Relaxed structures from a DFT study of Cu substituting for Ru at the coincidence interface of RuAl(110) with N-terminated TiN(111)

They can include metastable forms and reference structures, such as a clean host or a free molecule. Learned potentials proposed many of the starting structures, and made any amorphous part.

A periodic cell (Al78CuN84Ru77Ti63), relaxed in r2SCAN with the first 68 atoms held:
303
Lattice="-2.9827 8.4365 0 -17.8964 -4.2182 0 0.0428 -0.6317 20.9972" pbc="T T T"
Ti -6.276 -0.769 17.341
Ti -1.321 0.802 17.264
Ti -15.205 1.019 17.34
Ti -4.257 1.421 17.283
Ti -18.213 1.636 17.342
Ti -11.225 5.445 17.327
Ti -3.301 6.458 17.33
Ti -16.229 -4.036 17.393
Ti -11.24 -2.417 17.398
Ti -17.233 -1.185 17.447
Ti -9.238 -0.168 17.371
Ti -12.188 0.432 17.402
Ti -7.21 2.055 17.411
Ti -16.2 3.789 17.416
Ti -5.223 4.242 17.444
Ti -8.235 4.855 17.353
Ti -6.272 7.06 17.384
Ti -14.247 -1.791 17.511
Ti -10.185 2.658 17.452
Ti -13.209 3.204 17.458
Ti -2.273 3.633 17.485
N -17.883 -4.485 18.329
N -19.894 1.172 18.316
N -3.921 3.05 18.325
N -17.866 3.3 18.32
N -6.909 3.782 18.322
N -18.877 -1.853 18.401
N -2.942 0.342 18.428
N -14.887 2.618 18.404
N -9.933 4.431 18.433
N -4.916 5.973 18.383
N -15.898 -2.361 18.492
N -10.828 -0.698 18.526
N -16.986 0.495 18.493
N -5.899 0.877 18.505
N -8.864 1.602 18.53
N -11.845 2.06 18.506
N -12.892 4.904 18.521
N -12.853 -2.908 18.565
N -7.933 -1.406 18.616
N -13.88 -0.031 18.613
N -7.905 6.545 18.618
Ru -12.301 -0.96 19.931
Ru -15.267 -0.964 19.99
Ru -9.402 -0.799 20.03
Ru -6.415 -0.804 19.986
Al -1.974 1.276 20.005
Ru -18.279 -0.886 20.083
Ru -3.489 -0.833 20.1
Al -13.861 1.266 20.127
Ru -9.4 3.31 20.069
Ru -12.399 3.364 20.076
Al -10.833 5.459 20.068
Al -16.813 -3.007 20.161
Al -10.811 -3.02 20.215
Al -19.839 1.221 20.199
Al -16.813 1.253 20.227
Al -10.934 1.277 20.153
Al -7.927 1.266 20.227
Al -4.974 1.277 20.187
Ru -18.278 3.332 20.22
Ru -3.528 3.348 20.229
Ru -15.349 3.351 20.187
Ru -6.46 3.392 20.171
Al -7.901 5.463 20.235
Al -4.966 5.511 20.235
Ru -3.383 7.598 20.181
Al -13.825 -3.034 20.267
Ru -18.413 -2.363 1.165
Ru -15.413 -2.365 1.217
Ru -12.382 -2.34 1.229
Al -16.876 -0.259 1.245
Al -13.909 -0.264 1.248
Ru -15.365 1.829 1.181
Ru -12.413 1.828 1.159
Ru -9.448 1.828 1.208
Ru -18.372 1.86 1.206
Ru -6.46 1.857 1.219
Ru -3.458 1.887 1.181
Al -13.865 3.966 1.247
Al -10.921 3.959 1.21
Ru -12.385 6.106 1.186
Ru -9.462 6.089 1.156
Ru -6.479 6.087 1.246
Ru -3.48 6.076 1.212
Al -10.93 -0.251 1.268
Al -7.915 -0.246 1.28
Al -4.968 -0.237 1.273
Al -2.03 -0.246 1.26
Al -19.901 3.964 1.307
Al -16.864 3.967 1.319
Al -7.979 3.965 1.276
Al -4.989 3.978 1.346
Al -1.935 3.978 1.264
Al -16.922 -2.367 3.321
Al -13.904 -2.366 3.333
Al -10.895 -2.369 3.339
Ru -15.407 -0.258 3.34
Ru -12.414 -0.257 3.349
Al -13.901 1.847 3.326
Al -10.935 1.844 3.332
Al -7.94 1.849 3.344
Al -19.873 1.86 3.34
Al -16.884 1.856 3.327
Al -4.947 1.858 3.339
Al -1.991 1.856 3.328
Ru -12.409 3.952 3.324
Ru -9.45 3.951 3.333
Al -10.92 6.064 3.331
Al -7.968 6.065 3.326
Al -4.964 6.068 3.344
Ru -18.382 -0.256 3.351
Ru -9.425 -0.264 3.364
Ru -6.45 -0.257 3.358
Ru -3.48 -0.252 3.358
Ru -18.383 3.967 3.369
Ru -15.378 3.96 3.354
Ru -6.466 3.955 3.376
Ru -3.457 3.961 3.369
Ru -3.493 8.185 3.355
Ru -18.409 -2.37 5.448
Ru -15.41 -2.374 5.421
Ru -12.409 -2.377 5.429
Ru -12.426 1.846 5.441
Ru -9.422 1.833 5.432
Ru -9.428 6.058 5.439
Ru -6.46 6.062 5.441
Ru -9.423 -2.384 5.462
Al -16.906 -0.263 5.471
Al -13.914 -0.263 5.46
Al -10.927 -0.27 5.468
Al -7.92 -0.272 5.485
Al -4.968 -0.264 5.48
Al -2.007 -0.262 5.465
Ru -15.406 1.849 5.452
Ru -6.436 1.844 5.467
Ru -18.381 1.852 5.459
Ru -3.48 1.852 5.481
Al -10.933 3.945 5.461
Al -7.95 3.945 5.458
Al -19.888 3.959 5.456
Al -16.866 3.958 5.478
Al -13.901 3.952 5.479
Al -4.949 3.958 5.471
Al -1.984 3.961 5.481
Ru -3.473 6.066 5.455
Al -16.923 -2.375 7.484
Al -13.906 -2.367 7.467
Al -10.928 -2.383 7.504
Al -13.957 1.841 7.543
Al -10.896 1.818 7.468
Al -7.905 1.826 7.521
Al -10.882 6.034 7.515
Al -7.967 6.046 7.52
Al -4.957 6.056 7.536
Ru -15.423 -0.26 7.588
Ru -12.423 -0.266 7.599
Ru -9.419 -0.32 7.608
Ru -3.499 -0.299 7.619
Ru -0.522 -0.29 7.571
Ru -18.42 -0.238 7.622
Al -4.963 1.841 7.592
Al -2.018 1.841 7.56
Al -19.874 1.853 7.551
Al -16.912 1.856 7.555
Ru -12.419 3.941 7.642
Ru -9.422 3.936 7.572
Ru -18.378 3.954 7.573
Ru -6.43 3.973 7.587
Ru -3.469 3.978 7.643
Ru -6.431 -0.294 7.654
Ru -15.369 3.965 7.659
Al -19.912 3.997 9.525
Cu -9.395 -2.477 9.56
Ru -18.382 -2.398 9.615
Ru -15.458 -2.366 9.575
Ru -12.524 -2.411 9.603
Al -16.93 -0.302 9.571
Al -10.907 -0.317 9.582
Al -7.927 -0.32 9.598
Al -13.927 -0.236 9.598
Al -2.05 -0.239 9.588
Ru -12.323 1.84 9.575
Ru -9.36 1.768 9.623
Al -10.825 3.858 9.608
Al -7.908 3.898 9.557
Al -4.906 3.901 9.64
Al -16.949 3.964 9.631
Al -5.002 -0.284 9.73
Ru -15.491 1.845 9.727
Ru -3.441 1.816 9.727
Ru -6.436 1.86 9.722
Al -1.977 3.908 9.683
Ru -18.481 1.925 9.81
Al -13.872 3.886 9.836
Ru -9.403 5.969 9.794
Ru -6.439 5.969 9.768
Ru -3.54 6.135 9.86
N -0.009 -0.307 11.227
N -1.971 5.24 11.183
N -7.899 6.624 11.185
N -7.883 -1.306 11.251
N -2.947 0.3 11.28
N -16.749 0.503 11.287
N -3.998 3.143 11.291
N -17.847 3.346 11.305
N -6.976 3.612 11.264
N -9.966 4.348 11.286
N -12.911 4.908 11.321
N -5.012 5.915 11.27
N -18.854 -1.617 11.382
N -10.915 -0.762 11.415
N -5.904 0.786 11.374
N -14.859 2.851 11.388
N -12.868 -2.958 11.463
N -15.875 -2.305 11.476
N -13.84 -0.179 11.48
N -8.934 1.441 11.489
N -11.924 2.164 11.473
Ti -13.57 1.58 12.316
Ti -2.634 2.004 12.34
Ti -19.496 2.787 12.291
Ti -14.535 -3.405 12.404
Ti -17.541 -2.794 12.38
Ti -9.562 -1.855 12.356
Ti -7.601 0.366 12.447
Ti -10.618 0.981 12.362
Ti -16.506 2.179 12.351
Ti -5.657 2.56 12.351
Ti -8.638 3.166 12.381
Ti -3.652 4.778 12.396
Ti -6.606 5.382 12.43
Ti -9.575 5.996 12.44
Ti -4.605 7.629 12.404
Ti -12.542 -1.249 12.468
Ti -15.526 -0.642 12.455
Ti -4.619 -0.229 12.473
Ti -18.539 -0.025 12.454
Ti -11.594 3.807 12.489
Ti -14.54 4.41 12.545
N -1.312 0.852 13.64
N -18.191 1.668 13.628
N -2.294 3.664 13.647
N -5.277 4.236 13.638
N -8.251 4.844 13.65
N -3.287 6.46 13.608
N -6.274 7.041 13.647
N -16.222 -4.009 13.667
N -11.216 -2.374 13.743
N -14.209 -1.802 13.739
N -17.197 -1.169 13.689
N -6.27 -0.787 13.693
N -9.249 -0.184 13.711
N -12.22 0.432 13.735
N -15.202 1.051 13.695
N -4.282 1.449 13.661
N -7.261 2.035 13.687
N -10.241 2.638 13.714
N -13.212 3.233 13.739
N -16.203 3.842 13.731
N -11.232 5.473 13.681
Ti -17.864 -4.539 14.818
Ti -2.967 0.267 14.844
Ti -15.878 -2.3 14.93
Ti -18.876 -1.706 14.867
Ti -7.908 -1.319 14.907
Ti -10.857 -0.72 14.927
Ti -13.871 -0.128 14.937
Ti -16.869 0.499 14.897
Ti -5.944 0.887 14.897
Ti -19.864 1.124 14.858
Ti -8.909 1.505 14.932
Ti -11.904 2.105 14.934
Ti -14.861 2.701 14.929
Ti -3.938 3.115 14.858
Ti -17.852 3.299 14.863
Ti -6.926 3.716 14.871
Ti -9.894 4.331 14.901
Ti -12.877 4.951 14.948
Ti -4.976 5.931 14.868
Ti -7.935 6.533 14.895
Ti -12.892 -2.898 14.98
N -1.641 -0.849 16.047
N -14.535 -3.431 16.128
N -17.536 -2.847 16.061
N -4.616 -0.255 16.104
N -18.536 -0.056 16.099
N -7.591 0.375 16.145
N -13.546 1.55 16.148
N -2.629 1.982 16.053
N -16.541 2.167 16.106
N -5.603 2.584 16.083
N -19.528 2.796 16.051
N -8.582 3.19 16.116
N -11.558 3.768 16.136
N -3.618 4.781 16.058
N -6.592 5.4 16.082
N -9.567 6.002 16.109
N -9.566 -1.827 16.154
N -12.555 -1.247 16.19
N -15.547 -0.672 16.166
N -10.564 0.981 16.157
N -14.529 4.365 16.155

A slab (Al78CuN84Ru77Ti63), relaxed in r2SCAN with the first 68 atoms held:
303
Lattice="-2.9827 8.4365 0 -17.8964 -4.2182 0 0 0 32.23" pbc="T T F"
Ti -1.321 0.802 12.336
Ti -6.276 -0.769 12.412
Ti -9.238 -0.168 12.442
Ti -15.205 1.019 12.412
Ti -4.257 1.421 12.355
Ti -18.213 1.636 12.414
Ti -8.235 4.855 12.425
Ti -11.225 5.445 12.398
Ti -3.301 6.458 12.401
Ti -11.24 -2.417 12.469
Ti -17.233 -1.185 12.519
Ti -12.188 0.432 12.473
Ti -7.21 2.055 12.483
Ti -10.185 2.658 12.524
Ti -13.209 3.204 12.53
Ti -16.2 3.789 12.487
Ti -5.223 4.242 12.515
Ti -19.212 4.401 12.464
Ti -6.272 7.06 12.455
Ti -14.247 -1.791 12.582
Ti -2.273 3.633 12.556
N -3.921 3.05 13.396
N -17.866 3.3 13.392
N -6.909 3.782 13.394
N -1.998 5.39 13.387
N -2.969 8.17 13.4
N -2.942 0.342 13.499
N -0.981 2.365 13.473
N -14.887 2.618 13.476
N -9.933 4.431 13.505
N -4.916 5.973 13.455
N -12.853 -2.908 13.636
N -15.898 -2.361 13.563
N -10.828 -0.698 13.597
N -16.986 0.495 13.564
N -5.899 0.877 13.577
N -8.864 1.602 13.601
N -11.845 2.06 13.577
N -12.892 4.904 13.593
N -7.933 -1.406 13.687
N -13.88 -0.031 13.684
N -7.905 6.545 13.69
Ru -12.301 -0.96 15.003
Ru -15.267 -0.964 15.062
Ru -9.402 -0.799 15.101
Ru -6.415 -0.804 15.058
Al -1.974 1.276 15.077
Ru -9.4 3.31 15.141
Ru -12.399 3.364 15.148
Al -10.833 5.459 15.139
Al -16.813 -3.007 15.232
Ru -18.279 -0.886 15.155
Al -13.861 1.266 15.199
Al -10.934 1.277 15.225
Ru -6.46 3.392 15.242
Ru -6.472 7.604 15.171
Al -13.825 -3.034 15.338
Al -16.813 1.253 15.299
Al -7.927 1.266 15.298
Al -4.974 1.277 15.258
Ru -18.278 3.332 15.291
Ru -3.528 3.348 15.3
Ru -15.349 3.351 15.258
Al -13.794 5.417 15.286
Al -1.943 5.439 15.27
Al -7.901 5.463 15.307
Al -4.966 5.511 15.307
Ru -3.383 7.598 15.253
N -15.862 -2.291 6.539
N -7.933 -1.292 6.539
N -2.956 0.322 6.499
N -16.857 0.519 6.536
N -5.948 0.922 6.519
N -8.925 1.519 6.548
N -0.954 2.533 6.511
N -3.948 3.134 6.509
N -17.85 3.335 6.532
N -6.938 3.729 6.521
N -9.92 4.327 6.54
N -1.951 5.342 6.512
N -4.942 5.941 6.505
N -7.933 6.54 6.516
N -2.943 8.158 6.505
N -12.888 -2.898 6.558
N -10.907 -0.689 6.558
N -13.879 -0.087 6.558
N -11.898 2.117 6.562
N -14.872 2.725 6.557
N -12.898 4.932 6.557
Ti -2.617 2.022 7.246
Ti -4.607 7.644 7.236
Ti -14.542 -3.407 7.304
Ti -17.524 -2.798 7.263
Ti -9.581 -1.805 7.301
Ti -12.555 -1.2 7.316
Ti -15.535 -0.594 7.298
Ti -4.616 -0.191 7.251
Ti -18.522 0.013 7.268
Ti -7.596 0.407 7.293
Ti -10.57 1.007 7.321
Ti -13.548 1.609 7.316
Ti -16.531 2.217 7.288
Ti -5.604 2.622 7.267
Ti -19.516 2.823 7.253
Ti -8.589 3.219 7.292
Ti -11.571 3.818 7.307
Ti -14.55 4.423 7.315
Ti -3.614 4.832 7.262
Ti -6.6 5.428 7.264
Ti -9.584 6.028 7.277
N -17.191 -1.181 8.829
N -6.275 -0.77 8.814
N -9.256 -0.168 8.843
N -1.297 0.831 8.791
N -4.285 1.434 8.797
N -18.181 1.627 8.823
N -7.264 2.037 8.829
N -2.278 3.648 8.799
N -16.195 3.843 8.845
N -5.275 4.248 8.795
N -19.182 4.446 8.814
N -8.261 4.843 8.814
N -11.241 5.444 8.837
N -3.276 6.451 8.796
N -6.273 7.054 8.795
N -11.236 -2.387 8.857
N -14.208 -1.789 8.857
N -12.23 0.42 8.86
N -15.201 1.017 8.852
N -10.243 2.634 8.852
N -13.215 3.235 8.858
Ti -2.968 0.285 9.872
Ti -16.838 0.489 9.936
Ti -5.96 0.9 9.931
Ti -0.971 2.509 9.912
Ti -3.957 3.104 9.932
Ti -17.835 3.294 9.936
Ti -6.926 3.719 9.95
Ti -9.911 4.327 9.943
Ti -1.953 5.312 9.922
Ti -4.972 5.922 9.925
Ti -7.963 6.53 9.936
Ti -2.923 8.119 9.872
Ti -12.879 -2.907 9.996
Ti -15.857 -2.313 9.977
Ti -7.938 -1.311 9.962
Ti -10.868 -0.714 9.984
Ti -13.838 -0.125 9.979
Ti -8.912 1.514 9.995
Ti -11.892 2.108 9.993
Ti -14.867 2.703 9.969
Ti -12.897 4.932 9.969
N -17.523 -2.855 11.131
N -2.616 1.968 11.119
N -19.529 2.788 11.119
N -3.614 4.775 11.133
N -6.596 5.405 11.148
N -4.628 7.59 11.108
N -9.574 -1.838 11.205
N -12.56 -1.253 11.249
N -15.541 -0.674 11.23
N -4.615 -0.252 11.157
N -18.524 -0.066 11.17
N -7.584 0.371 11.21
N -10.566 0.978 11.226
N -13.549 1.544 11.21
N -16.536 2.159 11.172
N -5.601 2.583 11.156
N -8.591 3.196 11.188
N -11.568 3.767 11.205
N -14.531 4.357 11.218
N -17.511 4.994 11.195
N -9.571 6.003 11.164
Ru -15.32 1.2 17.249
Ru -12.37 1.201 17.227
Ru -0.469 1.23 17.235
Ru -3.416 1.259 17.247
Ru -9.419 5.465 17.227
Ru -15.367 -2.993 17.285
Al -16.831 -0.888 17.313
Al -13.865 -0.893 17.308
Al -10.89 -0.877 17.327
Al -7.873 -0.869 17.344
Al -4.927 -0.863 17.339
Ru -18.329 1.23 17.274
Ru -9.407 1.204 17.277
Ru -6.418 1.232 17.291
Al -13.823 3.341 17.315
Al -10.876 3.335 17.272
Al -7.937 3.339 17.342
Al -1.891 3.349 17.335
Ru -3.436 5.448 17.284
Ru -15.325 5.468 17.301
Ru -12.341 5.482 17.253
Ru -6.437 5.461 17.317
Al -4.966 7.564 17.325
Al -19.858 3.337 17.372
Al -16.819 3.339 17.385
Al -4.948 3.352 17.414
Al -16.861 -2.988 19.395
Al -13.867 -2.993 19.414
Ru -18.332 -0.878 19.418
Ru -15.352 -0.882 19.402
Ru -12.375 -0.88 19.413
Ru -9.391 -0.878 19.424
Ru -6.407 -0.873 19.425
Al -16.836 1.233 19.394
Al -13.856 1.23 19.392
Al -10.891 1.227 19.397
Al -7.91 1.23 19.415
Al -4.907 1.238 19.405
Al -1.941 1.235 19.38
Ru -18.343 3.345 19.431
Ru -15.336 3.339 19.418
Ru -12.357 3.337 19.384
Ru -9.408 3.338 19.402
Ru -6.43 3.336 19.444
Ru -3.417 3.34 19.435
Al -13.835 5.446 19.403
Al -7.929 5.449 19.405
Al -4.924 5.447 19.415
Al -10.878 5.453 19.405
Al -1.93 5.454 19.407
Ru -6.415 7.563 19.424
Ru -3.443 7.565 19.425
Ru -15.36 -2.99 21.541
Al -16.84 -0.882 21.524
Al -13.871 -0.883 21.523
Al -10.881 -0.875 21.521
Al -7.902 -0.876 21.527
Al -4.919 -0.874 21.532
Ru -18.331 1.229 21.517
Ru -15.355 1.231 21.514
Ru -12.375 1.228 21.517
Ru -9.396 1.231 21.526
Ru -6.409 1.232 21.535
Ru -3.422 1.235 21.534
Ru -0.462 1.231 21.507
Al -19.832 3.34 21.524
Al -16.843 3.342 21.518
Al -13.85 3.335 21.508
Al -10.889 3.34 21.515
Al -7.919 3.34 21.526
Al -4.918 3.341 21.526
Al -1.929 3.347 21.526
Ru -15.336 5.45 21.509
Ru -12.371 5.45 21.534
Ru -6.42 5.447 21.527
Ru -3.427 5.449 21.523
Ru -9.397 5.452 21.535
Al -4.925 7.554 21.529
Al -16.895 -2.986 23.577
Al -13.818 -2.989 23.574
Ru -18.338 -0.871 23.609
Ru -12.374 -0.873 23.609
Ru -9.394 -0.876 23.619
Ru -6.411 -0.875 23.621
Al -16.845 1.23 23.631
Al -13.862 1.23 23.625
Al -10.887 1.233 23.626
Al -7.906 1.23 23.635
Al -4.913 1.23 23.644
Al -1.924 1.231 23.648
Ru -15.353 3.331 23.602
Ru -12.374 3.341 23.612
Ru -9.396 3.34 23.617
Ru -6.415 3.339 23.617
Ru -3.427 3.34 23.617
Al -13.874 5.449 23.644
Al -4.92 5.447 23.625
Al -1.934 5.448 23.624
Al -10.889 5.451 23.647
Al -7.904 5.45 23.639
Ru -6.409 7.558 23.621
Ru -3.426 7.55 23.611
Ru -15.355 -0.895 23.655
Ru -18.338 3.353 23.652
Cu -15.357 -2.988 25.631
Ru -18.275 -2.987 25.719
Al -10.899 -0.886 25.702
Al -7.907 -0.876 25.705
Al -4.914 -0.882 25.705
Al -16.871 -0.846 25.702
Al -13.831 -0.847 25.7
Ru -18.347 1.232 25.724
Ru -15.344 1.235 25.724
Ru -12.369 1.247 25.723
Ru -9.404 1.23 25.723
Ru -6.41 1.226 25.726
Ru -3.417 1.226 25.736
Al -19.865 3.308 25.699
Al -16.823 3.31 25.698
Al -7.904 3.339 25.705
Al -4.921 3.326 25.7
Al -1.927 3.324 25.701
Al -13.871 3.357 25.698
Al -10.885 3.353 25.7
Ru -15.422 5.447 25.715
Ru -6.4 5.444 25.723
Ru -3.432 5.43 25.719
Ru -12.386 5.455 25.737
Ru -9.394 5.452 25.731
Al -4.904 7.564 25.702

A slab (Al78CuN84Ru77Ti63), relaxed in r2SCAN with the first 68 atoms held:
303
Lattice="-2.9827 8.4365 0 -17.8964 -4.2182 0 0 0 32.23" pbc="T T F"
Ti -1.321 0.802 12.336
Ti -6.276 -0.769 12.412
Ti -9.238 -0.168 12.442
Ti -15.205 1.019 12.412
Ti -4.257 1.421 12.355
Ti -18.213 1.636 12.414
Ti -8.235 4.855 12.425
Ti -11.225 5.445 12.398
Ti -3.301 6.458 12.401
Ti -11.24 -2.417 12.469
Ti -17.233 -1.185 12.519
Ti -12.188 0.432 12.473
Ti -7.21 2.055 12.483
Ti -10.185 2.658 12.524
Ti -13.209 3.204 12.53
Ti -16.2 3.789 12.487
Ti -5.223 4.242 12.515
Ti -19.212 4.401 12.464
Ti -6.272 7.06 12.455
Ti -14.247 -1.791 12.582
Ti -2.273 3.633 12.556
N -3.921 3.05 13.396
N -17.866 3.3 13.392
N -6.909 3.782 13.394
N -1.998 5.39 13.387
N -2.969 8.17 13.4
N -2.942 0.342 13.499
N -0.981 2.365 13.473
N -14.887 2.618 13.476
N -9.933 4.431 13.505
N -4.916 5.973 13.455
N -12.853 -2.908 13.636
N -15.898 -2.361 13.563
N -10.828 -0.698 13.597
N -16.986 0.495 13.564
N -5.899 0.877 13.577
N -8.864 1.602 13.601
N -11.845 2.06 13.577
N -12.892 4.904 13.593
N -7.933 -1.406 13.687
N -13.88 -0.031 13.684
N -7.905 6.545 13.69
Ru -12.301 -0.96 15.003
Ru -15.267 -0.964 15.062
Ru -9.402 -0.799 15.101
Ru -6.415 -0.804 15.058
Al -1.974 1.276 15.077
Ru -9.4 3.31 15.141
Ru -12.399 3.364 15.148
Al -10.833 5.459 15.139
Al -16.813 -3.007 15.232
Ru -18.279 -0.886 15.155
Al -13.861 1.266 15.199
Al -10.934 1.277 15.225
Ru -6.46 3.392 15.242
Ru -6.472 7.604 15.171
Al -13.825 -3.034 15.338
Al -16.813 1.253 15.299
Al -7.927 1.266 15.298
Al -4.974 1.277 15.258
Ru -18.278 3.332 15.291
Ru -3.528 3.348 15.3
Ru -15.349 3.351 15.258
Al -13.794 5.417 15.286
Al -1.943 5.439 15.27
Al -7.901 5.463 15.307
Al -4.966 5.511 15.307
Ru -3.383 7.598 15.253
N -15.862 -2.291 6.539
N -7.933 -1.292 6.54
N -2.956 0.322 6.5
N -16.857 0.519 6.536
N -5.948 0.922 6.519
N -8.926 1.519 6.549
N -0.954 2.533 6.512
N -3.948 3.134 6.509
N -17.85 3.335 6.533
N -6.938 3.729 6.522
N -9.92 4.326 6.54
N -1.951 5.342 6.512
N -4.942 5.941 6.505
N -7.933 6.54 6.517
N -2.943 8.158 6.505
N -12.888 -2.898 6.558
N -10.907 -0.689 6.559
N -13.879 -0.087 6.558
N -11.898 2.117 6.563
N -14.872 2.725 6.558
N -12.898 4.932 6.557
Ti -2.617 2.022 7.247
Ti -4.607 7.644 7.236
Ti -14.542 -3.407 7.304
Ti -17.524 -2.799 7.264
Ti -9.581 -1.805 7.301
Ti -12.555 -1.2 7.317
Ti -15.535 -0.594 7.299
Ti -4.616 -0.191 7.251
Ti -18.522 0.013 7.269
Ti -7.596 0.407 7.293
Ti -10.57 1.007 7.321
Ti -13.549 1.609 7.316
Ti -16.532 2.217 7.289
Ti -5.604 2.622 7.268
Ti -19.516 2.823 7.254
Ti -8.589 3.219 7.293
Ti -11.571 3.818 7.308
Ti -14.55 4.423 7.316
Ti -3.614 4.832 7.262
Ti -6.6 5.428 7.264
Ti -9.584 6.028 7.277
N -17.191 -1.18 8.829
N -6.275 -0.77 8.814
N -9.256 -0.168 8.843
N -1.297 0.831 8.791
N -4.285 1.434 8.797
N -18.181 1.627 8.823
N -7.264 2.037 8.829
N -2.278 3.647 8.799
N -16.194 3.843 8.845
N -5.275 4.248 8.796
N -19.182 4.446 8.814
N -8.261 4.844 8.814
N -11.241 5.444 8.837
N -3.276 6.451 8.796
N -6.273 7.054 8.795
N -11.236 -2.387 8.857
N -14.208 -1.789 8.857
N -12.23 0.421 8.86
N -15.201 1.017 8.852
N -10.243 2.634 8.852
N -13.215 3.235 8.858
Ti -2.968 0.286 9.872
Ti -16.838 0.49 9.937
Ti -5.96 0.9 9.931
Ti -0.97 2.51 9.912
Ti -3.957 3.105 9.932
Ti -17.835 3.294 9.937
Ti -9.91 4.327 9.944
Ti -1.953 5.313 9.922
Ti -4.972 5.922 9.925
Ti -7.962 6.53 9.937
Ti -2.923 8.119 9.873
Ti -12.879 -2.907 9.996
Ti -15.856 -2.313 9.978
Ti -7.938 -1.311 9.961
Ti -10.868 -0.714 9.984
Ti -13.839 -0.125 9.979
Ti -8.911 1.514 9.995
Ti -11.892 2.108 9.993
Ti -14.867 2.703 9.969
Ti -6.926 3.719 9.95
Ti -12.897 4.932 9.969
N -17.524 -2.855 11.131
N -2.616 1.969 11.119
N -19.529 2.788 11.119
N -3.614 4.775 11.132
N -6.596 5.405 11.148
N -4.628 7.59 11.108
N -9.574 -1.838 11.205
N -12.56 -1.253 11.249
N -15.541 -0.674 11.23
N -4.614 -0.252 11.157
N -18.524 -0.066 11.171
N -7.584 0.371 11.21
N -10.566 0.978 11.226
N -13.549 1.544 11.21
N -16.536 2.159 11.172
N -5.601 2.583 11.156
N -8.591 3.196 11.188
N -11.568 3.767 11.204
N -14.531 4.357 11.218
N -17.511 4.994 11.195
N -9.571 6.003 11.164
Ru -12.37 1.201 17.227
Ru -0.471 1.226 17.233
Ru -3.415 1.257 17.249
Ru -9.419 5.463 17.227
Ru -15.367 -2.992 17.286
Al -16.834 -0.888 17.303
Al -13.863 -0.892 17.307
Al -10.893 -0.878 17.327
Al -7.868 -0.872 17.336
Al -4.927 -0.865 17.341
Ru -18.329 1.23 17.275
Ru -15.32 1.203 17.253
Ru -9.408 1.201 17.277
Ru -6.418 1.231 17.29
Al -13.823 3.34 17.321
Al -10.88 3.333 17.277
Al -7.937 3.338 17.343
Al -1.893 3.348 17.335
Ru -3.436 5.447 17.284
Ru -15.323 5.469 17.299
Ru -12.343 5.478 17.257
Ru -6.437 5.46 17.317
Al -4.968 7.562 17.326
Al -19.858 3.336 17.373
Al -16.816 3.339 17.388
Al -4.946 3.351 17.415
Al -16.867 -2.995 19.392
Al -13.858 -2.99 19.415
Ru -18.33 -0.879 19.416
Ru -15.367 -0.885 19.387
Ru -12.374 -0.88 19.411
Ru -9.378 -0.881 19.408
Ru -6.41 -0.876 19.425
Al -16.832 1.238 19.395
Al -13.854 1.228 19.396
Al -10.894 1.223 19.403
Al -7.911 1.231 19.417
Al -4.909 1.236 19.403
Al -1.934 1.234 19.388
Ru -18.341 3.343 19.433
Ru -15.337 3.346 19.424
Ru -12.36 3.33 19.394
Ru -9.407 3.335 19.403
Ru -6.431 3.334 19.445
Ru -3.415 3.337 19.437
Al -13.843 5.447 19.415
Al -10.879 5.443 19.403
Al -7.928 5.448 19.406
Al -4.924 5.445 19.415
Al -1.933 5.452 19.409
Ru -6.415 7.563 19.426
Ru -3.444 7.561 19.425
Ru -15.357 -2.992 21.524
Al -16.834 -0.881 21.525
Al -13.9 -0.883 21.473
Al -10.851 -0.883 21.478
Al -7.91 -0.881 21.532
Al -4.921 -0.879 21.532
Ru -18.332 1.23 21.524
Ru -15.349 1.228 21.518
Ru -12.375 1.193 21.549
Ru -9.4 1.226 21.529
Ru -6.412 1.227 21.533
Ru -3.424 1.233 21.526
Ru -0.445 1.231 21.524
Al -19.835 3.337 21.522
Al -16.836 3.344 21.52
Al -13.853 3.335 21.518
Al -10.89 3.329 21.519
Al -7.92 3.336 21.528
Al -4.92 3.337 21.527
Al -1.927 3.342 21.529
Ru -12.373 5.443 21.526
Ru -9.397 5.447 21.533
Ru -6.417 5.445 21.528
Ru -3.43 5.448 21.528
Al -4.923 7.557 21.531
Ru -15.352 5.48 21.554
Al -16.842 -2.988 23.627
Al -13.9 -3.02 23.631
Ru -18.334 -0.882 23.615
Ru -15.312 -0.884 23.615
Cu -12.374 -0.885 23.621
Ru -9.436 -0.885 23.62
Ru -6.414 -0.881 23.622
Al -16.83 1.224 23.624
Al -7.912 1.223 23.632
Al -4.918 1.225 23.631
Al -1.934 1.23 23.631
Al -13.901 1.259 23.63
Al -10.852 1.251 23.637
Ru -18.343 3.317 23.619
Ru -12.368 3.31 23.618
Ru -6.413 3.333 23.621
Ru -3.426 3.336 23.619
Ru -15.359 3.359 23.616
Ru -9.392 3.352 23.626
Al -13.827 5.409 23.634
Al -10.897 5.446 23.634
Al -4.922 5.445 23.631
Al -1.938 5.437 23.626
Al -7.899 5.453 23.636
Ru -6.412 7.558 23.623
Ru -3.426 7.556 23.62
Ru -15.375 -2.992 25.723
Al -16.85 -0.881 25.693
Al -7.899 -0.884 25.699
Al -4.924 -0.893 25.705
Ru -18.331 1.243 25.713
Ru -15.371 1.226 25.728
Ru -12.387 1.165 25.668
Ru -9.378 1.222 25.73
Ru -6.403 1.226 25.722
Ru -3.427 1.225 25.726
Ru -0.448 1.225 25.722
Al -19.836 3.335 25.709
Al -13.866 3.336 25.708
Al -10.904 3.301 25.716
Al -7.898 3.332 25.714
Al -4.915 3.335 25.706
Al -1.927 3.342 25.699
Al -16.829 3.367 25.71
Ru -12.36 5.446 25.734
Ru -9.401 5.426 25.723
Ru -6.407 5.44 25.728
Ru -3.427 5.443 25.722
Ru -15.35 5.502 25.665
Al -4.92 7.551 25.707
Al -13.908 -0.889 25.755
Al -10.845 -0.88 25.759
